Relaxed surfaces of LiZn2Al7Cu2 (P4/mmm)

Miller indices refer to the conventional cell with roughly a = 2.8 Å, c = 22.5 Å. A slab's termination, or an adsorbate's site, needn't be the most stable one. Unless it was free, the lattice is the bulk crystal's, which may come from another functional.

A (106) slab (35 Al, 10 Cu, 5 Li and 10 Zn atoms), relaxed in r2SCAN:
60
Lattice="2.7635 0 0 0 28.5468 0 0 0 23.4771" pbc="T T F"
Al 1.382 3.827 7.113
Li 0 20.472 7.119
Cu 0 1.668 7.245
Al 1.382 13.117 7.237
Al 0 15.543 7.229
Zn 1.382 17.839 7.169
Zn 1.382 23.057 7.212
Al 0 6.321 7.291
Al 0 25.558 7.308
Al 1.382 8.84 7.388
Cu 0 10.966 7.408
Al 1.382 28.087 7.361
Al 1.382 2.17 9.363
Li 0 18.879 9.392
Zn 1.382 21.349 9.376
Al 0 4.652 9.481
Al 1.382 11.54 9.508
Zn 1.382 16.397 9.523
Al 0 23.841 9.489
Cu 0 0.004 9.562
Al 1.382 7.173 9.623
Cu 0 9.352 9.597
Al 0 14.028 9.596
Al 1.382 26.391 9.62
Al 0 22.127 11.633
Al 1.382 0.551 11.664
Al 0 3.037 11.739
Cu 0 7.721 11.741
Al 1.382 9.927 11.705
Li 0 17.311 11.739
Zn 1.382 19.726 11.669
Cu 0 26.9 11.736
Al 1.382 5.524 11.813
Al 0 12.495 11.844
Zn 1.382 14.896 11.808
Al 1.382 24.695 11.772
Cu 0 6.07 13.915
Al 1.382 8.23 13.857
Al 0 20.594 13.881
Cu 0 25.27 13.88
Al 1.382 27.448 13.854
Al 0 1.423 13.996
Al 0 10.78 13.988
Zn 1.382 18.225 13.954
Al 1.382 23.081 13.969
Al 1.382 3.905 14.115
Zn 1.382 13.273 14.101
Li 0 15.742 14.086
Al 1.382 6.535 16.116
Cu 0 23.656 16.07
Al 1.382 25.782 16.09
Cu 0 4.407 16.232
Al 0 9.064 16.169
Al 0 19.078 16.248
Al 1.382 21.505 16.24
Al 0 28.301 16.186
Zn 1.382 11.564 16.265
Zn 1.382 16.783 16.308
Al 1.382 2.248 16.365
Li 0 14.15 16.358

A (001) slab (7 Al, 2 Cu, 1 Li and 2 Zn atoms), relaxed in r2SCAN with the first 6 atoms held:
12
Lattice="2.7635 0 0 0 2.7635 0 0 0 35.3825" pbc="T T F"
Al 1.382 1.382 13.171
Cu 0 0 14.885
Al 1.382 1.382 16.586
Al 0 0 18.689
Al 1.382 1.382 20.792
Cu 0 0 22.493
Li 0 0 7.314
Zn 1.382 1.382 9.126
Al 0 0 11.073
Al 1.382 1.382 24.193
Al 0 0 26.268
Zn 1.382 1.382 28.222

A (101) slab (28 Al, 8 Cu, 4 Li and 8 Zn atoms), relaxed in r2SCAN:
48
Lattice="2.7635 0 0 0 23.2377 0 0 0 25.194" pbc="T T F"
Al 1.382 9.622 7.157
Zn 1.382 2.146 7.277
Al 1.382 17.305 7.273
Li 0 0.083 8.462
Al 0 4.054 8.479
Cu 0 7.947 8.505
Al 0 11.618 8.527
Cu 0 15.61 8.596
Al 0 19.31 8.591
Al 1.382 6.187 9.657
Al 1.382 13.804 9.681
Al 1.382 9.543 9.913
Zn 1.382 21.275 9.857
Zn 1.382 2.043 9.982
Al 1.382 17.205 10.003
Li 0 0 11.22
Al 0 4.027 11.205
Al 0 11.639 11.222
Cu 0 7.839 11.252
Cu 0 15.442 11.304
Al 0 19.285 11.296
Al 1.382 6.077 12.482
Al 1.382 13.682 12.524
Zn 1.382 1.992 12.609
Zn 1.382 21.245 12.585
Al 1.382 9.555 12.67
Al 1.382 17.161 12.712
Al 0 3.953 13.898
Cu 0 7.796 13.89
Cu 0 15.398 13.942
Li 0 0 13.974
Al 0 11.598 13.972
Al 0 19.21 13.989
Al 1.382 6.033 15.191
Zn 1.382 21.195 15.212
Zn 1.382 1.962 15.337
Al 1.382 13.695 15.281
Al 1.382 9.433 15.513
Al 1.382 17.051 15.537
Al 0 3.927 16.603
Cu 0 7.628 16.598
Al 0 11.62 16.667
Cu 0 15.291 16.689
Al 0 19.184 16.715
Li 0 23.154 16.732
Al 1.382 5.932 17.921
Zn 1.382 21.091 17.917
Al 1.382 13.616 18.037
